Relaxed structures: amorphous Zr0.8La0.2O1.16N0.5 on 4H-SiC

The learned potential PET-MAD made the insulator by melting and quenching. DFT then relaxed each cell, the stacks only partly.

A periodic stack with two interfaces, and hydrogen caps where the channel is cut (C120H24La7N21O49Si120Zr29), relaxed in r2SCAN:
370
Lattice="9.2284 5.328 0 -9.2284 5.328 0 0 0 44.6908" pbc="T T T"
Si -3.059 5.341 0.013
Si 0.026 5.339 0.036
Si 6.185 5.322 0.009
Si 1.534 2.704 0.072
Si -6.123 5.304 0.08
C -3.061 1.782 0.597
C 0.007 1.795 0.633
C -7.676 4.436 0.624
C -4.576 4.443 0.64
C 4.633 4.436 0.599
C -1.522 4.451 0.611
C 1.572 4.477 0.63
C -3.067 7.124 0.574
C 0.018 7.109 0.62
C 3.103 7.122 0.6
C -1.51 9.762 0.62
C 3.057 1.767 0.653
Si -3.076 1.777 2.495
Si -0.001 1.776 2.515
Si 3.071 1.774 2.531
Si -4.606 4.436 2.521
Si -1.537 4.439 2.512
Si 4.617 4.44 2.498
Si 1.547 4.451 2.517
Si -3.073 7.111 2.495
Si 0.003 7.106 2.512
Si 3.083 7.106 2.494
Si -1.533 9.764 2.505
Si 1.537 9.766 2.513
C -1.538 0.888 3.142
C 1.538 0.888 3.142
C -6.152 3.552 3.142
C -3.076 3.552 3.142
C 0 3.552 3.142
C 3.076 3.552 3.142
C 6.152 3.552 3.142
C -4.614 6.216 3.142
C -1.538 6.216 3.142
C 1.538 6.216 3.142
C 4.614 6.216 3.142
C 0 8.88 3.142
Si -1.538 0.888 5.036
Si 1.538 0.888 5.036
Si -6.152 3.552 5.036
Si -3.076 3.552 5.036
Si 0 3.552 5.036
Si 3.076 3.552 5.036
Si 6.152 3.552 5.036
Si -4.614 6.216 5.036
Si -1.538 6.216 5.036
Si 1.538 6.216 5.036
Si 4.614 6.216 5.036
Si 0 8.88 5.036
C -3.076 1.776 5.666
C 0 1.776 5.666
C 3.076 1.776 5.666
C -7.69 4.44 5.666
C -4.614 4.44 5.666
C -1.538 4.44 5.666
C 1.538 4.44 5.666
C 4.614 4.44 5.666
C 7.69 4.44 5.666
C -3.076 7.104 5.666
C 0 7.104 5.666
C 3.076 7.104 5.666
Si -3.076 1.776 7.554
Si 0 1.776 7.554
Si 3.076 1.776 7.554
Si -7.69 4.44 7.554
Si -4.614 4.44 7.554
Si -1.538 4.44 7.554
Si 1.538 4.44 7.554
Si 4.614 4.44 7.554
Si 7.69 4.44 7.554
Si -3.076 7.104 7.554
Si 0 7.104 7.554
Si 3.076 7.104 7.554
C 0 0 8.178
C -4.614 2.664 8.178
C -1.538 2.664 8.178
C 1.538 2.664 8.178
C 4.614 2.664 8.178
C -6.152 5.328 8.178
C -3.076 5.328 8.178
C 0 5.328 8.178
C 3.076 5.328 8.178
C 6.152 5.328 8.178
C -1.538 7.992 8.178
C 1.538 7.992 8.178
Si 0 0 10.071
Si -4.614 2.664 10.071
Si -1.538 2.664 10.071
Si 1.538 2.664 10.071
Si 4.614 2.664 10.071
Si -6.152 5.328 10.071
Si -3.076 5.328 10.071
Si 0 5.328 10.071
Si 3.076 5.328 10.071
Si 6.152 5.328 10.071
Si -1.538 7.992 10.071
Si 1.538 7.992 10.071
C -3.076 1.776 10.702
C 0 1.776 10.702
C 3.076 1.776 10.702
C -7.69 4.44 10.702
C -4.614 4.44 10.702
C -1.538 4.44 10.702
C 1.538 4.44 10.702
C 4.614 4.44 10.702
C 7.69 4.44 10.702
C -3.076 7.104 10.702
C 0 7.104 10.702
C 3.076 7.104 10.702
H -3.076 1.776 11.772
H 0 1.776 11.772
H 3.076 1.776 11.772
H -7.69 4.44 11.772
H -4.614 4.44 11.772
H -1.538 4.44 11.772
H 1.538 4.44 11.772
H 4.614 4.44 11.772
H 7.69 4.44 11.772
H -3.076 7.104 11.772
H 0 7.104 11.772
H 3.076 7.104 11.772
H -3.076 1.776 15.632
H 0 1.776 15.632
H 3.076 1.776 15.632
H -7.69 4.44 15.632
H -4.614 4.44 15.632
H -1.538 4.44 15.632
H 1.538 4.44 15.632
H 4.614 4.44 15.632
H 7.69 4.44 15.632
H -3.076 7.104 15.632
H 0 7.104 15.632
H 3.076 7.104 15.632
C -3.076 1.776 16.702
C 0 1.776 16.702
C 3.076 1.776 16.702
C -7.69 4.44 16.702
C -4.614 4.44 16.702
C -1.538 4.44 16.702
C 1.538 4.44 16.702
C 4.614 4.44 16.702
C 7.69 4.44 16.702
C -3.076 7.104 16.702
C 0 7.104 16.702
C 3.076 7.104 16.702
Si 0 0 17.333
Si -4.614 2.664 17.333
Si -1.538 2.664 17.333
Si 1.538 2.664 17.333
Si 4.614 2.664 17.333
Si -6.152 5.328 17.333
Si -3.076 5.328 17.333
Si 0 5.328 17.333
Si 3.076 5.328 17.333
Si 6.152 5.328 17.333
Si -1.538 7.992 17.333
Si 1.538 7.992 17.333
C 0 0 19.227
C -4.614 2.664 19.227
C -1.538 2.664 19.227
C 1.538 2.664 19.227
C 4.614 2.664 19.227
C -6.152 5.328 19.227
C -3.076 5.328 19.227
C 0 5.328 19.227
C 3.076 5.328 19.227
C 6.152 5.328 19.227
C -1.538 7.992 19.227
C 1.538 7.992 19.227
Si -3.076 1.776 19.85
Si 0 1.776 19.85
Si 3.076 1.776 19.85
Si -7.69 4.44 19.85
Si -4.614 4.44 19.85
Si -1.538 4.44 19.85
Si 1.538 4.44 19.85
Si 4.614 4.44 19.85
Si 7.69 4.44 19.85
Si -3.076 7.104 19.85
Si 0 7.104 19.85
Si 3.076 7.104 19.85
C -3.076 1.776 21.738
C 0 1.776 21.738
C 3.076 1.776 21.738
C -7.69 4.44 21.738
C -4.614 4.44 21.738
C -1.538 4.44 21.738
C 1.538 4.44 21.738
C 4.614 4.44 21.738
C 7.69 4.44 21.738
C -3.076 7.104 21.738
C 0 7.104 21.738
C 3.076 7.104 21.738
Si -1.538 0.888 22.369
Si 1.538 0.888 22.369
Si -6.152 3.552 22.369
Si -3.076 3.552 22.369
Si 0 3.552 22.369
Si 3.076 3.552 22.369
Si 6.152 3.552 22.369
Si -4.614 6.216 22.369
Si -1.538 6.216 22.369
Si 1.538 6.216 22.369
Si 4.614 6.216 22.369
Si 0 8.88 22.369
C -1.538 0.888 24.262
C 1.538 0.888 24.262
C -6.152 3.552 24.262
C -3.076 3.552 24.262
C 0 3.552 24.262
C 3.076 3.552 24.262
C 6.152 3.552 24.262
C -4.614 6.216 24.262
C -1.538 6.216 24.262
C 1.538 6.216 24.262
C 4.614 6.216 24.262
C 0 8.88 24.262
Si -4.619 4.454 24.847
Si 6.16 7.095 24.839
Si 0.004 1.778 24.907
Si 3.063 1.769 24.945
Si -7.701 4.449 24.917
Si -1.522 4.44 24.877
Si 1.545 4.433 24.939
Si 4.601 4.424 24.929
Si 7.682 4.435 24.887
Si -3.078 7.11 24.895
Si -0.011 7.096 24.899
Si 3.067 7.096 24.865
C -1.522 4.424 26.741
C 6.145 7.084 26.748
C -0.027 1.769 26.785
C 1.545 4.44 26.847
C 4.581 4.418 26.817
C 7.654 4.437 26.755
C -4.623 4.458 26.769
C -6.19 7.067 26.834
C -3.092 7.101 26.765
C -0.034 7.074 26.793
C 3.052 7.108 26.835
C 1.497 9.764 26.82
Si -4.611 2.671 26.989
Si -3.033 5.325 27.313
Si -1.548 2.663 27.391
Si 6.104 5.297 27.397
Si 9.16 5.333 27.414
Si -1.578 7.998 27.377
Si 1.463 7.993 27.398
Si 1.506 2.642 27.513
Si -6.195 5.294 27.542
Si -0.006 5.289 27.455
Si -4.649 7.952 27.52
Si 3.094 5.31 27.575
O -2.97 5.236 28.942
O -1.675 2.726 29.001
O 9.016 5.336 29.049
O 6.129 5.396 29.009
O 1.393 7.889 29.038
O -1.516 8.085 29.028
O -0.066 5.252 29.142
N 1.4 2.655 29.216
N -4.625 7.792 29.186
N -6.09 5.048 29.262
N 3.098 5.5 29.287
Zr -4.463 6.105 30.086
La 3.413 7.836 30.232
Zr 1.892 4.243 30.343
Zr -1.769 4.118 30.434
Zr 7.369 4.647 30.391
Zr -0.172 7.277 30.358
La 1.239 0.797 30.681
O -3.67 3.771 31.127
N -1.717 6.102 31.375
N -0.06 9.045 31.381
O 1.17 6.047 31.542
O 6.19 3.603 31.8
N 7.387 6.131 31.78
O 2.506 3.087 31.928
N -0.582 3.64 32.115
N -4.88 6.09 32.175
O 3.521 8.006 32.491
La 5.135 5.676 32.813
Zr -2.888 7.168 32.778
Zr -4.454 4.174 33.001
Zr -0.168 5.524 32.953
Zr -1.163 2.05 33.241
O 0.546 0.799 33.353
Zr -0.517 9.415 33.413
Zr 3.112 1.957 33.562
N -1.031 7.351 33.762
O -3.24 2.363 33.875
O -3.003 5.25 34.168
O 6.942 4.837 34.308
O -4.315 7.852 34.252
O 4.019 5.219 34.742
N -5.873 5.462 34.832
O 0.619 5.428 34.866
O 1.929 2.909 34.975
N 0.724 9.03 35.124
O -1.052 2.196 35.447
Zr 5.699 3.997 35.813
Zr -4.063 5.803 35.779
Zr -0.182 7.182 35.777
La 0.862 0.873 35.868
Zr 2.407 4.741 35.902
Zr -2.996 2.149 36.039
Zr 2.678 8.803 36.026
N -2.388 7.638 36.313
N -4.366 3.727 36.469
O 3.936 3.378 36.652
N 2.057 6.947 36.699
N 5.82 5.739 36.966
O -7.032 4.552 37.582
O 8.442 4.9 37.848
N -0.488 6.301 37.841
O 1.808 4.481 37.907
O -3.899 5.961 38.02
O 1.308 1.608 38.148
O -2.454 2.644 38.099
Zr -2.258 7.201 38.32
Zr 1.38 6.542 38.63
La 3.433 2.588 38.675
La -0.205 3.385 38.749
Zr -3.96 3.912 38.66
Zr 6.772 5.585 38.776
O 5.869 3.62 38.985
Zr -8.404 5.002 39.012
O 0.863 8.323 39.73
O -0.865 1.496 39.964
N -5.141 3.22 40.144
O 2.522 5.907 40.347
O -2.79 4.506 40.399
O 0.041 4.963 40.467
O -1.888 7.132 40.471
O 2.136 3.05 40.599
O 5.75 5.972 40.603
O -1.274 9.807 40.724
O -5.062 6.475 40.756
O -7.645 5.282 40.869
Zr 4.069 6.747 41.432
La 5.882 3.407 41.486
Zr -1.516 5.602 41.578
Zr -4.555 4.449 41.694
Zr -1.514 1.006 41.848
Zr 1.66 4.637 41.804
Zr 0.3 8.995 41.759
Zr -6.693 6.781 41.873
N -4.583 2.795 42.898
N 3.192 5.43 42.894
N -0.001 0.065 42.951
O -1.482 2.658 43.021
O -3.02 5.345 43.025
O 6.268 5.309 43.05
O -1.397 7.953 42.97
O 1.497 8.011 43.034
O 4.365 2.55 43.057
O 1.555 2.84 43.105
O -6.014 5.275 43.115
O 0.038 5.315 43.054
Si -4.593 2.68 44.616
Si 3.132 5.362 44.615
Si -1.498 7.997 44.649
Si 0.022 0.02 44.665
Si -1.52 2.676 44.669
Si 4.569 2.652 44.677
Si 1.565 7.988 44.678

A periodic stack with two interfaces, and hydrogen caps where the channel is cut (C120H24La7N21O49Si120Zr29), relaxed in r2SCAN:
370
Lattice="9.2284 5.328 0 -9.2284 5.328 0 0 0 44.4454" pbc="T T T"
Si -1.575 2.673 0.033
Si 4.599 2.687 0.026
Si -9.205 5.337 -0.004
Si -0.021 5.325 0.006
Si -3.099 5.358 0.007
Si 1.544 2.676 0.053
Si -6.156 5.348 0.068
C -3.122 1.804 0.574
C -0.016 1.791 0.61
C -4.624 4.448 0.621
C -1.56 4.448 0.632
C 1.526 4.451 0.63
C 4.594 4.462 0.619
C 7.681 4.48 0.592
C -3.081 7.136 0.623
C -0.02 7.126 0.585
C 3.057 7.135 0.597
C 1.532 9.77 0.637
C 3.068 1.799 0.661
Si -0.005 1.777 2.517
Si 3.076 1.782 2.534
Si -4.614 4.433 2.506
Si -1.543 4.44 2.518
Si 1.537 4.441 2.518
Si 4.612 4.444 2.506
Si 7.689 4.446 2.499
Si -3.075 7.109 2.514
Si -0.003 7.108 2.499
Si 3.077 7.114 2.495
Si 6.137 7.111 2.489
Si 1.536 9.762 2.519
C -1.538 0.888 3.142
C 1.538 0.888 3.142
C -6.152 3.552 3.142
C -3.076 3.552 3.142
C 0 3.552 3.142
C 3.076 3.552 3.142
C 6.152 3.552 3.142
C -4.614 6.216 3.142
C -1.538 6.216 3.142
C 1.538 6.216 3.142
C 4.614 6.216 3.142
C 0 8.88 3.142
Si -1.538 0.888 5.036
Si 1.538 0.888 5.036
Si -6.152 3.552 5.036
Si -3.076 3.552 5.036
Si 0 3.552 5.036
Si 3.076 3.552 5.036
Si 6.152 3.552 5.036
Si -4.614 6.216 5.036
Si -1.538 6.216 5.036
Si 1.538 6.216 5.036
Si 4.614 6.216 5.036
Si 0 8.88 5.036
C -3.076 1.776 5.666
C 0 1.776 5.666
C 3.076 1.776 5.666
C -7.69 4.44 5.666
C -4.614 4.44 5.666
C -1.538 4.44 5.666
C 1.538 4.44 5.666
C 4.614 4.44 5.666
C 7.69 4.44 5.666
C -3.076 7.104 5.666
C 0 7.104 5.666
C 3.076 7.104 5.666
Si -3.076 1.776 7.554
Si 0 1.776 7.554
Si 3.076 1.776 7.554
Si -7.69 4.44 7.554
Si -4.614 4.44 7.554
Si -1.538 4.44 7.554
Si 1.538 4.44 7.554
Si 4.614 4.44 7.554
Si 7.69 4.44 7.554
Si -3.076 7.104 7.554
Si 0 7.104 7.554
Si 3.076 7.104 7.554
C 0 0 8.178
C -4.614 2.664 8.178
C -1.538 2.664 8.178
C 1.538 2.664 8.178
C 4.614 2.664 8.178
C -6.152 5.328 8.178
C -3.076 5.328 8.178
C 0 5.328 8.178
C 3.076 5.328 8.178
C 6.152 5.328 8.178
C -1.538 7.992 8.178
C 1.538 7.992 8.178
Si 0 0 10.071
Si -4.614 2.664 10.071
Si -1.538 2.664 10.071
Si 1.538 2.664 10.071
Si 4.614 2.664 10.071
Si -6.152 5.328 10.071
Si -3.076 5.328 10.071
Si 0 5.328 10.071
Si 3.076 5.328 10.071
Si 6.152 5.328 10.071
Si -1.538 7.992 10.071
Si 1.538 7.992 10.071
C -3.076 1.776 10.702
C 0 1.776 10.702
C 3.076 1.776 10.702
C -7.69 4.44 10.702
C -4.614 4.44 10.702
C -1.538 4.44 10.702
C 1.538 4.44 10.702
C 4.614 4.44 10.702
C 7.69 4.44 10.702
C -3.076 7.104 10.702
C 0 7.104 10.702
C 3.076 7.104 10.702
H -3.076 1.776 11.772
H 0 1.776 11.772
H 3.076 1.776 11.772
H -7.69 4.44 11.772
H -4.614 4.44 11.772
H -1.538 4.44 11.772
H 1.538 4.44 11.772
H 4.614 4.44 11.772
H 7.69 4.44 11.772
H -3.076 7.104 11.772
H 0 7.104 11.772
H 3.076 7.104 11.772
H -3.076 1.776 15.632
H 0 1.776 15.632
H 3.076 1.776 15.632
H -7.69 4.44 15.632
H -4.614 4.44 15.632
H -1.538 4.44 15.632
H 1.538 4.44 15.632
H 4.614 4.44 15.632
H 7.69 4.44 15.632
H -3.076 7.104 15.632
H 0 7.104 15.632
H 3.076 7.104 15.632
C -3.076 1.776 16.702
C 0 1.776 16.702
C 3.076 1.776 16.702
C -7.69 4.44 16.702
C -4.614 4.44 16.702
C -1.538 4.44 16.702
C 1.538 4.44 16.702
C 4.614 4.44 16.702
C 7.69 4.44 16.702
C -3.076 7.104 16.702
C 0 7.104 16.702
C 3.076 7.104 16.702
Si 0 0 17.333
Si -4.614 2.664 17.333
Si -1.538 2.664 17.333
Si 1.538 2.664 17.333
Si 4.614 2.664 17.333
Si -6.152 5.328 17.333
Si -3.076 5.328 17.333
Si 0 5.328 17.333
Si 3.076 5.328 17.333
Si 6.152 5.328 17.333
Si -1.538 7.992 17.333
Si 1.538 7.992 17.333
C 0 0 19.227
C -4.614 2.664 19.227
C -1.538 2.664 19.227
C 1.538 2.664 19.227
C 4.614 2.664 19.227
C -6.152 5.328 19.227
C -3.076 5.328 19.227
C 0 5.328 19.227
C 3.076 5.328 19.227
C 6.152 5.328 19.227
C -1.538 7.992 19.227
C 1.538 7.992 19.227
Si -3.076 1.776 19.85
Si 0 1.776 19.85
Si 3.076 1.776 19.85
Si -7.69 4.44 19.85
Si -4.614 4.44 19.85
Si -1.538 4.44 19.85
Si 1.538 4.44 19.85
Si 4.614 4.44 19.85
Si 7.69 4.44 19.85
Si -3.076 7.104 19.85
Si 0 7.104 19.85
Si 3.076 7.104 19.85
C -3.076 1.776 21.738
C 0 1.776 21.738
C 3.076 1.776 21.738
C -7.69 4.44 21.738
C -4.614 4.44 21.738
C -1.538 4.44 21.738
C 1.538 4.44 21.738
C 4.614 4.44 21.738
C 7.69 4.44 21.738
C -3.076 7.104 21.738
C 0 7.104 21.738
C 3.076 7.104 21.738
Si -1.538 0.888 22.369
Si 1.538 0.888 22.369
Si -6.152 3.552 22.369
Si -3.076 3.552 22.369
Si 0 3.552 22.369
Si 3.076 3.552 22.369
Si 6.152 3.552 22.369
Si -4.614 6.216 22.369
Si -1.538 6.216 22.369
Si 1.538 6.216 22.369
Si 4.614 6.216 22.369
Si 0 8.88 22.369
C -1.538 0.888 24.262
C 1.538 0.888 24.262
C -6.152 3.552 24.262
C -3.076 3.552 24.262
C 0 3.552 24.262
C 3.076 3.552 24.262
C 6.152 3.552 24.262
C -4.614 6.216 24.262
C -1.538 6.216 24.262
C 1.538 6.216 24.262
C 4.614 6.216 24.262
C 0 8.88 24.262
Si 0.004 1.776 24.905
Si -4.621 4.431 24.877
Si -1.542 4.435 24.879
Si 1.551 4.432 24.893
Si 4.625 4.438 24.905
Si -6.151 7.097 24.904
Si -3.084 7.106 24.867
Si 0.008 7.102 24.874
Si 3.08 7.103 24.904
Si 6.161 7.097 24.913
Si -1.536 9.76 24.919
Si 1.538 9.761 24.91
C -4.624 4.4 26.749
C -3.095 7.092 26.727
C 0.03 7.07 26.746
C 0.024 1.776 26.805
C -1.546 4.434 26.77
C 1.582 4.414 26.803
C 4.653 4.426 26.796
C -6.138 7.072 26.798
C 3.098 7.088 26.813
C 6.189 7.081 26.828
C -1.516 9.722 26.838
C 1.543 9.733 26.805
Si -3.129 5.333 27.303
Si 0.022 5.3 27.309
Si -4.582 2.645 27.405
Si 1.581 2.633 27.43
Si -9.2 5.316 27.449
Si -6.144 5.279 27.447
Si 3.137 5.31 27.418
Si -1.536 7.889 27.365
Si -4.603 7.974 27.437
Si 1.54 7.954 27.443
Si -1.502 2.666 27.46
Si 6.191 5.295 27.5
O -3.252 5.367 28.945
O -0.011 5.203 28.955
O -1.546 7.609 28.967
O -4.514 2.634 29.082
O 1.63 2.596 29.135
O 3.237 5.287 29.074
O 1.532 7.856 29.101
N 0.038 0.109 29.157
N 4.567 2.683 29.158
N -1.465 2.796 29.224
N -6.103 5.222 29.156
N 6.215 5.328 29.26
Zr -1.762 4.8 29.986
Zr 0.218 1.657 30.343
Zr -3.049 1.792 30.336
Zr -5.873 6.782 30.329
Zr 4.71 4.255 30.393
La -1.099 9.174 30.39
La 1.547 5.334 30.647
La 3 8.705 30.592
O -2.676 3.657 31.471
O -0.746 5.795 31.528
O -1.418 0.943 31.598
N 3.145 3.629 31.647
O 4.651 6.494 31.593
N -7.577 6.138 31.717
O -3.176 8.636 31.764
O -4.897 5.863 32.025
O 1.485 7.244 32
O 0.309 3.466 32.147
O -0.539 9.172 32.884
Zr -0.195 7.209 33.015
Zr -1.409 4.093 33.098
Zr -3.804 7.311 33.147
Zr 2.104 3.27 33.335
Zr -6.514 5.599 33.366
Zr 8.352 5.793 33.505
N -2.222 6.007 33.564
O -2.166 2.329 34.014
La 4.568 6.37 33.951
O 2.781 8.927 33.96
N -5.687 7.288 34.21
O 0.856 1.367 34.308
O 6.64 5.152 34.406
N 2.646 4.899 34.529
O 0.239 6.944 34.944
N -0.648 4.289 35.135
O -3.169 7.814 35.123
Zr -1.818 5.982 35.652
Zr 1.744 8.758 35.712
N 0.012 9.938 35.767
Zr -1.968 9.232 35.96
Zr -2.14 2.836 36.074
Zr 1.362 5.162 36.087
O 5.128 7.236 36.263
Zr 1.019 0.983 36.449
La 3.982 2.923 36.533
N -6.591 5.073 36.635
O 1.451 3.127 36.709
N -2.795 4.573 36.887
N 1.88 7.201 37.098
N -1.48 7.295 37.312
O -0.864 1.938 37.352
N 5.984 4.344 37.411
O 3.11 4.95 37.413
Zr 3.906 6.75 37.873
O -0.069 5.099 38.129
O -4.14 6.784 38.347
O 1.786 1.378 38.473
Zr 0.341 7.224 38.504
Zr 0.468 2.978 38.686
Zr -5.798 5.345 38.744
O -5.557 3.285 38.805
Zr -2.245 5.192 38.758
Zr -2.611 8.335 38.773
O -0.726 8.903 39.459
O 4.213 6.41 39.916
O -1.438 3.704 40.042
O -3.908 4.899 40.141
O 1.437 3.869 40.201
O -1.791 6.618 40.248
N 1.332 6.907 40.262
O -6.995 4.523 40.362
O 0.09 1.604 40.555
O 5.79 3.458 40.58
O -5.709 6.918 40.575
Zr 2.992 7.93 40.867
La 3.641 4.357 41.056
La 7.668 5.128 41.243
Zr -3.779 6.826 41.368
Zr -7.378 6.132 41.49
Zr 0.056 3.523 41.638
Zr -3.186 3.695 41.67
Zr -0.1 6.998 41.729
N -4.747 2.793 42.54
N -0.03 5.254 42.718
N -3.113 5.375 42.729
O 1.464 7.987 42.735
O -1.542 8.119 42.749
O 1.518 2.618 42.81
O -1.593 2.729 42.775
O -9.068 5.364 42.788
O 2.998 5.418 42.826
O 6.099 5.369 42.774
O -4.626 7.975 42.833
O -6.211 5.425 42.9
Si 4.552 8.025 44.303
Si 3.054 5.362 44.438
Si 6.113 5.355 44.399
Si -1.566 8.043 44.424
Si 1.532 8.011 44.409
